Relaxed structures from a DFT study of interstitial H in amorphous InGaZnO4

They can include metastable forms and reference structures, such as a clean host or a free molecule. Learned potentials proposed many of the starting structures, and made any amorphous part.

A periodic cell (Ga24HIn24O96Zn24, net moment 1 μB), relaxed in r2SCAN:
169
Lattice="12.8387 0 0 0 12.8387 0 0 0 12.8387" pbc="T T T"
O 3.637 3.218 0.019
O 2.416 6.087 0.143
In 12.71 12.594 0.127
O 12.579 9.335 0.152
In 6.546 12.195 0.302
O 6.71 3.769 0.411
O 9.793 6.541 0.445
O 7.055 9.988 0.491
Zn 2.986 10.572 0.529
Zn 11.4 2.777 0.564
In 8.46 8.197 0.645
O 9.889 9.712 0.573
In 0.788 7.647 0.69
In 1.66 2.342 0.791
Ga 5.269 2.761 0.893
Zn 9.393 11.58 0.858
O 2.721 8.558 0.988
O 5.449 0.973 1.091
O 4.979 6.156 1.091
O 4.75 11.172 1.386
O 1.441 11.624 1.372
O 12.633 1.541 1.547
Zn 8.425 3.62 1.461
O 11.207 11.955 1.525
Ga 3.424 5.181 1.555
Zn 11.61 10.023 1.713
O 7.944 12.292 1.934
O 10.497 4.017 2.044
Zn 10.873 5.982 1.968
O 1.933 3.999 2.095
Zn 4.222 12.795 2.227
O 12.734 6.648 2.299
O 2.658 1.187 2.373
In 6.187 9.921 2.449
O 4.624 3.639 2.474
O 7.612 8.23 2.575
Zn 6.073 6.745 2.683
O 7.562 2.376 2.83
O 7.606 5.264 2.795
Ga 3.083 8.129 2.819
Zn 11.694 0.428 2.938
O 2.855 6.289 3.044
Ga 1.686 12.458 2.971
Ga 8.283 0.743 3.199
O 4.858 8.429 3.161
O 1.679 9.034 3.534
O 11.322 9.354 3.507
O 10.12 1.392 3.605
In 3.017 2.807 3.638
In 0.812 5.194 3.578
O 10.093 6.737 3.57
Zn 9.336 8.496 3.618
Ga 10.632 3.203 3.685
In 6.333 3.838 3.698
Zn 12.787 8.116 3.809
O 3.18 11.873 3.954
O 0.326 12.802 4.091
Ga 8.76 5.708 4.178
O 12.331 3.624 4.282
O 5.401 5.738 4.361
O 6.078 10.549 4.419
O 9.331 4.011 4.758
O 2.368 4.359 4.832
O 8.198 12.677 4.789
O 4.355 1.904 4.923
Ga 3.595 5.777 4.932
Zn 2.219 10.266 4.902
O 0.12 6.627 5.004
Zn 5.039 8.984 5.158
O 9.003 9.531 5.166
Zn 4.148 12.82 5.386
O 3.462 7.509 5.491
In 10.979 10.091 5.513
Ga 7.111 11.443 5.627
Zn 9.763 0.677 5.699
O 6.706 3.755 5.763
O 8.187 6.39 5.803
O 10.972 12.106 5.806
O 0.557 10.351 5.974
In 0.128 12.41 6.207
In 12.511 3.234 6.328
Ga 8.467 3.313 6.254
O 3.655 10.057 6.275
In 6.163 6.074 6.434
O 5.849 12.722 6.395
O 10.634 2.429 6.493
In 4.802 3.022 6.609
O 6.159 8.182 6.563
Zn 8.129 8.607 6.58
O 0.626 1.497 6.747
O 4.239 5.043 6.715
Ga 12.783 6.44 6.77
O 2.692 12.649 6.842
O 8.403 1.554 6.973
O 0.759 4.764 7.141
O 11.391 8.984 7.218
O 7.509 10.552 7.241
In 3.014 8.203 7.347
Zn 9.347 6.03 7.378
Ga 6.82 0.864 7.632
O 11.25 5.836 7.653
O 0.926 7.715 7.672
Ga 3.24 11.15 7.748
Ga 2.062 1.239 7.848
O 3.118 2.695 7.817
H 5.415 11.025 7.84
O 8.682 4.229 7.859
Ga 0.2 9.728 7.856
O 5.999 2.428 8.18
O 8.873 7.71 8.248
Zn 6.094 9.507 8.15
O 12.534 11.533 8.243
In 2.466 4.599 8.303
In 9.987 2.262 8.482
O 2.076 9.86 8.467
O 6.241 6.029 8.636
O 3.009 6.517 8.776
O 4.53 8.629 8.919
Zn 10.48 8.749 8.916
O 11.926 3.119 9.107
O 7.054 0.038 9.227
Ga 11.77 4.961 9.205
In 6.984 3.943 9.318
Ga 4.734 6.807 9.395
O 3.758 11.728 9.424
O 10.231 0.43 9.463
O 1.415 0.771 9.488
Ga 1.013 7.546 9.606
Ga 11.343 11.814 9.578
O 0.544 5.746 9.704
O 12.585 8.937 9.717
O 9.975 10.509 9.792
O 7.108 9.327 9.998
O 8.668 2.672 10.086
In 8.019 7.347 10.129
In 8.057 11.288 10.056
Zn 5.331 12.735 10.054
O 2.275 3.691 10.319
Zn 3.383 9.833 10.271
In 0.243 2.112 10.642
O 10.602 5.22 10.589
O 5.361 3.918 10.657
O 7.768 5.34 10.815
Ga 2.549 12.783 10.77
O 4.049 1.102 10.853
O 10.006 8.03 10.867
Ga 3.877 2.934 10.985
O 2.019 8.156 11.054
O 4.56 6.528 11.173
Zn 0.66 9.936 11.266
O 6.103 11.393 11.28
O 12.046 11.373 11.284
In 9.513 1.206 11.387
Zn 9.188 4.145 11.375
O 2.275 11.07 11.524
In 1.225 5.093 11.608
Ga 6.189 9.441 11.718
Zn 10.804 9.752 11.662
O 11.548 1.261 11.828
Ga 10.826 6.636 11.757
O 4.394 9.219 11.888
O 8.565 12.325 11.998
O 1.494 0.905 12.077
O 7.027 7.619 12.056
In 6.07 5.464 12.176
O 12.571 6.488 12.195
Ga 3.49 7.603 12.255
O 0.247 3.452 12.351
O 9.488 2.855 12.774

A periodic cell (Ga24HIn24O96Zn24, net moment 1 μB), relaxed in HSE06:
169
Lattice="12.8387 0 0 0 12.8387 0 0 0 12.8387" pbc="T T T"
O 3.638 3.189 0.011
O 2.421 6.083 0.122
In 12.712 12.601 0.131
O 12.583 9.317 0.161
In 6.547 12.196 0.32
O 6.704 3.773 0.411
O 9.814 6.583 0.454
O 7.044 9.999 0.511
Zn 2.974 10.574 0.535
Zn 11.404 2.782 0.557
O 9.88 9.729 0.573
In 0.787 7.632 0.692
In 8.467 8.214 0.659
In 1.663 2.341 0.785
Zn 9.402 11.603 0.845
Ga 5.268 2.758 0.888
O 2.71 8.545 0.981
O 5.453 0.972 1.084
O 4.985 6.132 1.086
Zn 8.422 3.603 1.448
O 4.745 11.173 1.395
O 1.44 11.644 1.379
O 12.643 1.547 1.538
Ga 3.419 5.192 1.55
O 11.219 11.957 1.519
Zn 11.604 10.025 1.716
O 7.961 12.329 1.914
O 10.493 4.011 2.048
Zn 10.865 5.98 1.98
O 1.943 4.003 2.081
Zn 4.218 12.803 2.222
O 12.744 6.641 2.302
O 2.654 1.201 2.375
In 6.166 9.906 2.449
O 4.634 3.628 2.472
O 7.614 8.235 2.569
Zn 6.072 6.736 2.681
O 7.564 2.384 2.831
O 7.606 5.265 2.816
Ga 3.084 8.127 2.81
Zn 11.699 0.435 2.929
O 2.856 6.292 3.035
Ga 1.684 12.478 2.977
Ga 8.29 0.756 3.195
O 4.854 8.425 3.16
O 11.338 9.345 3.517
O 10.124 1.398 3.602
In 3.025 2.823 3.623
In 0.811 5.19 3.572
O 10.084 6.716 3.585
Zn 9.338 8.476 3.625
O 1.699 9.03 3.55
Ga 10.624 3.207 3.688
In 6.333 3.843 3.686
Zn 12.809 8.107 3.823
O 3.17 11.89 3.959
O 0.324 12.812 4.094
Ga 8.757 5.69 4.199
O 12.325 3.629 4.275
O 5.394 5.733 4.358
O 6.083 10.54 4.406
O 9.332 3.996 4.777
O 2.359 4.366 4.805
O 8.194 12.684 4.774
O 4.319 1.92 4.931
Ga 3.591 5.777 4.928
Zn 2.228 10.276 4.914
O 0.124 6.606 5.011
Zn 5.039 8.985 5.173
O 9.025 9.495 5.177
Zn 4.123 0.006 5.405
O 3.469 7.501 5.511
In 10.973 10.089 5.508
Ga 7.08 11.475 5.607
Zn 9.762 0.674 5.695
O 6.691 3.738 5.739
O 8.172 6.363 5.817
O 10.968 12.094 5.792
O 0.565 10.375 5.986
In 0.106 12.413 6.203
In 12.523 3.209 6.299
Ga 8.436 3.316 6.259
O 3.663 10.053 6.303
In 6.144 6.063 6.424
O 5.854 12.764 6.375
O 10.664 2.408 6.511
In 4.796 3.019 6.605
O 6.163 8.162 6.564
Zn 8.116 8.6 6.575
O 0.63 1.484 6.745
O 4.228 5.024 6.685
Ga 12.787 6.414 6.775
O 2.698 12.651 6.864
O 8.409 1.56 6.97
O 0.739 4.729 7.156
O 11.389 9.017 7.221
O 7.487 10.581 7.21
Zn 9.338 6.031 7.399
In 3.003 8.19 7.356
Ga 6.827 0.871 7.633
O 11.249 5.844 7.666
O 0.919 7.698 7.671
O 3.115 2.69 7.811
H 5.706 11.047 7.792
Ga 3.204 11.138 7.754
Ga 2.058 1.238 7.854
O 8.674 4.222 7.857
Ga 0.19 9.746 7.859
O 6.011 2.442 8.159
Zn 6.106 9.433 8.182
O 12.52 11.547 8.249
In 2.458 4.581 8.293
O 8.856 7.713 8.274
In 9.99 2.27 8.476
O 2.054 9.844 8.462
O 6.194 5.972 8.6
O 3.004 6.484 8.758
O 4.507 8.593 8.918
Zn 10.468 8.776 8.91
O 7.047 0.029 9.219
O 11.905 3.125 9.156
Ga 11.766 4.965 9.213
In 6.971 3.952 9.31
Ga 4.719 6.774 9.383
O 3.763 11.691 9.411
O 10.252 0.458 9.473
O 1.412 0.784 9.495
Ga 0.994 7.553 9.597
Ga 11.333 11.822 9.588
O 0.531 5.756 9.715
O 12.58 8.946 9.717
O 9.954 10.534 9.8
O 7.116 9.333 10.022
O 8.666 2.679 10.071
In 8.044 11.304 10.085
Zn 5.321 12.706 10.05
In 8.056 7.374 10.176
O 2.297 3.711 10.313
Zn 3.387 9.82 10.271
O 10.593 5.254 10.588
In 0.223 2.097 10.652
O 5.374 3.896 10.67
O 4.036 1.093 10.826
O 7.748 5.364 10.801
Ga 2.542 12.78 10.769
O 10.025 8.043 10.876
Ga 3.878 2.925 10.98
O 2.024 8.153 11.03
O 4.577 6.531 11.168
Zn 9.182 4.16 11.34
Zn 0.658 9.936 11.271
O 6.117 11.398 11.302
O 12.045 11.377 11.29
In 9.516 1.228 11.378
O 2.276 11.071 11.521
In 1.232 5.087 11.595
Ga 6.191 9.442 11.738
Zn 10.807 9.763 11.668
O 11.543 1.257 11.841
Ga 10.843 6.649 11.767
O 4.399 9.209 11.89
O 8.566 12.356 11.989
O 1.486 0.902 12.077
O 7.049 7.636 12.075
In 6.063 5.451 12.168
O 12.582 6.472 12.205
Ga 3.481 7.6 12.231
O 0.266 3.447 12.336
O 9.496 2.876 12.749

A periodic cell (Ga24HIn24O96Zn24, charge -1), relaxed in r2SCAN:
169
Lattice="12.8387 0 0 0 12.8387 0 0 0 12.8387" pbc="T T T"
O 3.634 3.269 0.036
O 2.412 6.084 0.15
In 12.705 12.583 0.124
O 12.562 9.318 0.16
In 6.531 12.196 0.292
O 6.702 3.756 0.407
O 9.779 6.545 0.44
O 7.04 9.985 0.49
Zn 11.389 2.77 0.559
In 8.442 8.2 0.639
O 9.872 9.713 0.566
Zn 2.958 10.571 0.556
In 0.794 7.645 0.696
In 1.644 2.35 0.791
Zn 9.384 11.587 0.826
Ga 5.259 2.752 0.895
O 2.733 8.549 0.997
O 5.435 0.967 1.109
O 4.989 6.145 1.099
O 4.741 11.164 1.387
O 1.404 11.615 1.405
O 12.621 1.54 1.544
Zn 8.42 3.613 1.46
Ga 3.427 5.161 1.537
O 11.193 11.952 1.517
Zn 11.596 10.019 1.71
O 7.942 12.303 1.91
O 10.502 4.011 2.044
Zn 10.871 5.977 1.953
O 1.923 3.994 2.1
O 12.731 6.638 2.299
Zn 4.228 12.78 2.263
O 2.647 1.193 2.354
O 4.617 3.629 2.477
In 6.19 9.927 2.455
O 7.606 8.217 2.573
Zn 6.072 6.742 2.691
O 7.566 2.366 2.825
O 7.612 5.24 2.787
Ga 3.088 8.109 2.832
Zn 11.695 0.416 2.931
O 2.862 6.267 3.038
Ga 1.68 12.478 2.98
Ga 8.295 0.736 3.192
O 4.859 8.436 3.173
O 1.663 9.011 3.511
O 11.321 9.344 3.498
O 10.132 1.393 3.588
In 3.004 2.795 3.636
In 0.816 5.192 3.576
O 10.091 6.709 3.567
Zn 9.333 8.465 3.628
Ga 10.649 3.197 3.686
In 6.327 3.823 3.69
Zn 12.772 8.1 3.802
O 3.192 11.902 3.936
O 0.322 12.82 4.102
Ga 8.758 5.679 4.177
O 12.349 3.614 4.279
O 5.408 5.724 4.358
O 6.122 10.577 4.419
O 9.348 3.989 4.771
O 2.357 4.34 4.84
O 8.259 12.657 4.767
O 4.345 1.905 4.913
Ga 3.599 5.742 4.931
Zn 2.181 10.253 4.878
O 0.113 6.617 5.004
Zn 5.035 9.034 5.154
O 9.039 9.495 5.168
Zn 4.172 12.812 5.398
O 3.465 7.456 5.492
In 10.999 10.083 5.518
Zn 9.789 0.681 5.691
O 6.697 3.721 5.742
Ga 7.156 11.46 5.655
O 8.167 6.345 5.793
O 10.983 12.097 5.828
O 0.529 10.358 5.957
O 3.596 10.005 6.166
In 0.134 12.413 6.222
In 12.568 3.202 6.32
Ga 8.44 3.317 6.25
O 5.917 12.799 6.321
In 6.144 6.127 6.43
O 10.707 2.377 6.493
O 6.171 8.231 6.549
In 4.811 3.003 6.604
O 0.724 1.481 6.721
O 4.253 5.024 6.718
Zn 8.133 8.719 6.652
Ga 12.794 6.444 6.774
O 2.797 12.615 6.89
O 8.429 1.563 6.974
O 0.76 4.76 7.156
O 11.426 8.991 7.232
Zn 9.346 6.044 7.35
In 3.044 8.211 7.331
O 7.583 10.61 7.269
Ga 6.834 0.87 7.628
O 11.25 5.859 7.651
O 0.951 7.723 7.654
O 3.148 2.674 7.843
O 8.703 4.229 7.848
Ga 3.471 11.123 7.768
Ga 2.123 1.186 7.875
Ga 0.252 9.744 7.859
H 5.112 10.996 7.899
Zn 6.053 9.597 8.134
O 6.027 2.446 8.172
O 8.883 7.713 8.244
In 2.485 4.58 8.296
O 12.561 11.543 8.258
O 2.149 9.88 8.441
In 10 2.27 8.465
O 6.237 6.034 8.633
O 2.989 6.5 8.788
O 4.528 8.593 8.931
Zn 10.506 8.743 8.91
O 11.923 3.132 9.108
O 7.012 0.065 9.239
Ga 11.762 4.974 9.197
In 6.99 3.958 9.31
O 10.228 0.429 9.446
Ga 4.721 6.803 9.406
O 1.404 0.803 9.506
Ga 1.06 7.542 9.582
O 3.643 11.798 9.56
Ga 11.34 11.812 9.569
O 0.521 5.765 9.713
O 12.632 8.944 9.704
O 9.973 10.507 9.77
O 7.103 9.343 9.989
In 8.046 11.291 9.967
O 8.677 2.679 10.075
In 8.005 7.361 10.111
Zn 5.283 12.738 10.071
O 2.276 3.713 10.326
Zn 3.336 9.862 10.28
In 0.233 2.124 10.643
O 10.597 5.227 10.587
O 5.367 3.931 10.652
O 7.771 5.348 10.812
Ga 2.533 12.784 10.801
O 4.044 1.138 10.924
O 10.014 8.035 10.854
Ga 3.876 2.961 10.996
O 2.009 8.13 11.074
O 4.549 6.51 11.185
Zn 0.632 9.921 11.277
O 6.094 11.398 11.275
O 12.011 11.37 11.29
In 9.504 1.2 11.371
Zn 9.189 4.146 11.368
In 1.216 5.107 11.605
O 2.204 11.06 11.597
Ga 6.179 9.46 11.7
Zn 10.766 9.768 11.652
O 11.538 1.263 11.823
Ga 10.822 6.642 11.755
O 4.384 9.222 11.866
O 7.02 7.625 12.038
O 8.557 12.316 11.965
O 1.477 0.908 12.094
In 6.073 5.461 12.176
O 12.552 6.466 12.235
O 0.239 3.459 12.349
Ga 3.49 7.608 12.251
O 9.479 2.853 12.768

A periodic cell (Ga24HIn24O96Zn24, charge -1), relaxed in HSE06:
169
Lattice="12.8387 0 0 0 12.8387 0 0 0 12.8387" pbc="T T T"
O 3.638 3.254 0.032
O 2.421 6.081 0.121
In 12.708 12.592 0.132
O 12.568 9.295 0.168
In 6.529 12.194 0.324
O 6.698 3.758 0.403
O 9.804 6.586 0.447
O 7.032 9.994 0.511
Zn 11.397 2.78 0.556
In 8.451 8.216 0.649
O 9.866 9.73 0.567
Zn 2.942 10.572 0.566
In 0.796 7.625 0.696
In 1.647 2.35 0.784
Zn 9.393 11.608 0.827
Ga 5.261 2.75 0.89
O 2.723 8.534 0.985
O 5.435 0.967 1.108
O 4.998 6.117 1.087
Zn 8.418 3.595 1.447
O 4.736 11.162 1.399
O 1.399 11.633 1.415
O 12.63 1.547 1.538
Ga 3.424 5.164 1.521
O 11.206 11.953 1.516
Zn 11.597 10.019 1.712
O 7.957 12.333 1.9
Zn 10.866 5.97 1.964
O 1.933 3.995 2.085
O 10.508 4.001 2.053
O 12.744 6.624 2.3
Zn 4.221 12.783 2.265
O 2.642 1.207 2.353
O 4.63 3.617 2.476
In 6.172 9.906 2.455
O 7.611 8.216 2.564
Zn 6.074 6.726 2.684
O 7.569 2.366 2.82
O 7.617 5.233 2.802
Ga 3.09 8.1 2.818
Zn 11.698 0.423 2.927
O 2.868 6.263 3.023
Ga 1.676 12.501 2.984
Ga 8.3 0.744 3.197
O 4.857 8.422 3.164
O 1.684 9.002 3.52
O 11.343 9.328 3.504
O 10.134 1.394 3.591
In 3.018 2.806 3.62
In 0.819 5.182 3.571
O 10.084 6.681 3.581
Zn 9.338 8.44 3.633
Ga 10.646 3.194 3.694
In 6.333 3.821 3.678
Zn 12.798 8.084 3.809
O 3.18 11.92 3.938
O 0.321 12.836 4.106
Ga 8.757 5.654 4.197
O 12.345 3.617 4.285
O 5.408 5.712 4.354
O 6.121 10.566 4.402
O 9.348 3.967 4.787
O 2.355 4.342 4.812
O 8.243 12.663 4.764
O 4.311 1.911 4.922
Ga 3.602 5.736 4.921
Zn 2.182 10.262 4.882
O 0.126 6.592 5.009
Zn 5.032 9.026 5.157
O 9.073 9.449 5.179
Zn 4.146 12.83 5.416
O 3.476 7.438 5.507
In 11.004 10.074 5.511
Ga 7.122 11.474 5.642
Zn 9.782 0.668 5.698
O 6.685 3.679 5.713
O 8.15 6.3 5.808
O 10.979 12.082 5.801
O 0.533 10.382 5.965
O 3.593 9.993 6.174
In 0.108 12.419 6.22
In 12.578 3.18 6.306
Ga 8.413 3.313 6.257
O 5.913 12.817 6.319
In 6.124 6.127 6.42
O 10.733 2.353 6.515
O 6.171 8.214 6.542
In 4.813 2.992 6.6
O 0.726 1.466 6.725
O 4.247 4.998 6.69
Zn 8.12 8.726 6.652
Ga 12.809 6.414 6.777
O 2.807 12.613 6.915
O 8.436 1.561 6.979
O 0.756 4.726 7.17
O 11.431 9.028 7.24
O 7.553 10.601 7.227
In 3.035 8.204 7.329
Zn 9.339 6.043 7.368
Ga 6.84 0.868 7.633
O 0.948 7.71 7.649
O 11.255 5.855 7.651
O 3.151 2.667 7.835
O 8.696 4.218 7.847
Ga 3.463 11.111 7.775
Ga 2.121 1.185 7.881
Ga 0.248 9.77 7.863
H 5.105 11.018 7.902
Zn 6.048 9.599 8.13
O 6.041 2.452 8.156
In 2.503 4.572 8.273
O 8.874 7.714 8.266
O 12.545 11.561 8.263
O 2.141 9.87 8.434
In 10 2.28 8.464
O 6.196 5.984 8.594
O 2.997 6.483 8.763
O 4.524 8.582 8.912
Zn 10.492 8.777 8.902
O 6.998 0.034 9.228
O 11.899 3.142 9.153
Ga 11.761 4.982 9.203
In 6.978 3.969 9.299
Ga 4.72 6.794 9.386
O 10.254 0.462 9.465
O 1.404 0.824 9.517
Ga 1.046 7.555 9.568
O 3.632 11.784 9.572
Ga 11.332 11.823 9.582
O 0.508 5.785 9.72
O 12.635 8.961 9.703
O 9.954 10.536 9.782
O 7.106 9.364 10.009
In 8.036 11.31 10.034
O 8.673 2.687 10.066
In 8.038 7.399 10.149
Zn 5.274 12.722 10.084
O 2.311 3.75 10.311
Zn 3.331 9.857 10.284
O 10.59 5.264 10.582
In 0.208 2.109 10.65
O 5.384 3.914 10.664
O 7.753 5.378 10.792
Ga 2.526 12.786 10.802
O 4.032 1.141 10.91
O 10.032 8.052 10.862
Ga 3.879 2.962 10.992
O 2.023 8.133 11.043
O 4.576 6.526 11.171
Zn 9.183 4.168 11.332
Zn 0.629 9.923 11.287
O 6.108 11.412 11.308
O 12.011 11.377 11.299
In 9.509 1.229 11.37
In 1.226 5.104 11.583
O 2.199 11.064 11.606
Ga 6.18 9.464 11.717
Zn 10.77 9.78 11.658
O 11.533 1.263 11.842
Ga 10.84 6.658 11.762
O 4.39 9.217 11.864
O 8.566 12.353 11.968
O 1.468 0.907 12.097
O 7.046 7.648 12.052
In 6.068 5.449 12.162
O 12.564 6.45 12.241
Ga 3.485 7.607 12.224
O 0.263 3.455 12.327
O 9.49 2.885 12.745

A periodic cell (Ga24HIn24O96Zn24, charge +1), relaxed in r2SCAN:
169
Lattice="12.8387 0 0 0 12.8387 0 0 0 12.8387" pbc="T T T"
O 2.439 6.096 0.15
O 12.633 9.39 0.155
In 12.671 12.62 0.176
O 6.68 3.779 0.433
O 9.828 6.557 0.435
In 6.586 12.251 0.369
O 7.127 10.02 0.522
Zn 3.079 10.568 0.485
Zn 11.385 2.809 0.599
O 9.938 9.706 0.554
In 0.808 7.68 0.703
In 8.497 8.204 0.668
In 1.632 2.386 0.822
Ga 5.228 2.766 0.871
Zn 9.418 11.558 0.899
O 2.753 8.559 1.003
O 5.449 0.992 1.137
O 4.972 6.206 1.118
O 1.512 11.629 1.305
O 4.781 11.178 1.391
Zn 8.401 3.628 1.484
O 12.623 1.556 1.583
Ga 3.427 5.224 1.603
O 11.226 11.936 1.577
Zn 11.615 9.999 1.742
Zn 10.871 5.991 1.973
O 7.988 12.301 1.973
O 1.928 4.037 2.093
O 10.503 4.033 2.062
O 12.729 6.675 2.298
Zn 4.252 12.785 2.274
O 2.652 1.175 2.359
O 4.578 3.655 2.445
In 6.196 9.909 2.424
O 7.588 8.21 2.58
Zn 6.076 6.737 2.726
O 7.573 2.368 2.85
O 7.584 5.235 2.829
Ga 3.102 8.14 2.832
Ga 1.709 12.426 2.935
Zn 11.707 0.42 2.982
O 2.846 6.294 3.099
Ga 8.319 0.75 3.233
O 4.849 8.483 3.273
O 11.298 9.348 3.545
O 10.144 1.398 3.616
In 2.989 2.774 3.621
In 0.769 5.204 3.572
O 10.08 6.719 3.574
O 1.688 9.021 3.555
Ga 10.637 3.204 3.692
In 6.296 3.78 3.696
Zn 9.297 8.454 3.674
Zn 12.779 8.134 3.841
O 3.199 11.883 3.97
O 0.36 12.746 4.075
Ga 8.759 5.676 4.193
O 12.333 3.626 4.279
O 5.34 5.668 4.334
O 6.097 10.805 4.298
O 9.345 3.992 4.781
O 2.266 4.27 4.833
O 8.258 12.713 4.837
O 4.407 1.937 4.871
Ga 3.559 5.589 4.922
Zn 2.221 10.275 4.895
O 0.157 6.65 5.035
Zn 5.226 9.335 5.154
O 8.919 9.476 5.208
Zn 4.193 0.023 5.369
In 10.876 10.067 5.548
O 3.363 7.336 5.59
H 4.332 7.525 5.646
Ga 7.119 11.528 5.645
Zn 9.816 0.709 5.731
O 6.708 3.738 5.775
O 8.191 6.367 5.813
O 10.974 12.082 5.769
O 0.63 10.356 6.027
In 0.118 12.387 6.19
In 12.562 3.215 6.311
Ga 8.474 3.318 6.274
O 5.936 8.008 6.323
O 3.674 9.961 6.251
In 6.191 5.929 6.404
O 5.868 12.792 6.413
O 10.693 2.401 6.51
In 4.815 2.934 6.644
Zn 7.885 8.602 6.607
O 0.671 1.465 6.72
O 4.215 4.942 6.669
Ga 12.788 6.484 6.805
O 2.799 12.677 6.898
O 8.434 1.572 7.014
O 0.728 4.779 7.165
O 11.411 9.002 7.24
O 7.268 10.462 7.156
Zn 9.339 6.074 7.401
In 3.032 8.211 7.48
Ga 6.863 0.86 7.683
O 11.249 5.94 7.712
O 0.951 7.749 7.738
Ga 3.296 11.125 7.675
Ga 2.054 1.219 7.886
O 3.118 2.667 7.85
O 8.725 4.239 7.866
Ga 0.222 9.761 7.882
O 6.019 2.412 8.223
O 12.535 11.561 8.237
In 2.451 4.574 8.297
O 8.788 7.752 8.25
Zn 5.981 9.859 8.422
In 10.005 2.286 8.495
O 2.123 9.943 8.51
O 6.25 5.918 8.578
O 3.07 6.452 8.761
O 4.623 8.529 8.915
Zn 10.422 8.789 8.886
O 4.528 11.208 9.014
O 11.943 3.142 9.104
Ga 11.784 4.984 9.205
O 7.126 0.005 9.252
In 7.002 3.945 9.335
Ga 4.79 6.717 9.379
O 10.271 0.467 9.508
O 1.38 0.75 9.521
Ga 11.389 11.854 9.606
O 0.57 5.756 9.71
Ga 0.945 7.572 9.691
O 12.604 9.01 9.759
O 10.03 10.539 9.836
Zn 5.358 12.671 10.042
O 8.681 2.705 10.102
O 7.148 9.418 10.09
In 8.031 7.402 10.169
Zn 3.516 9.795 10.224
In 8.14 11.339 10.204
O 2.246 3.656 10.319
O 10.643 5.21 10.621
O 4.005 1.038 10.665
In 0.202 2.16 10.66
O 5.361 3.894 10.668
O 7.762 5.377 10.825
O 10.038 8.035 10.836
Ga 2.454 0.055 10.904
Ga 3.874 2.902 10.931
O 2.074 8.2 11.04
O 4.596 6.527 11.175
Zn 0.76 10.004 11.268
O 12.144 11.423 11.291
In 9.515 1.261 11.415
Zn 9.187 4.19 11.394
O 2.448 11.123 11.378
O 6.119 11.454 11.373
In 1.247 5.101 11.617
Ga 10.859 6.652 11.748
Zn 10.908 9.736 11.653
Ga 6.221 9.487 11.785
O 11.539 1.302 11.877
O 4.423 9.235 11.933
O 1.437 0.959 12.13
O 12.628 6.582 12.129
O 7.044 7.645 12.091
O 8.611 12.373 12.067
In 6.082 5.479 12.204
Ga 3.524 7.599 12.259
O 0.226 3.496 12.376
O 9.468 2.901 12.797
O 3.61 3.106 12.797
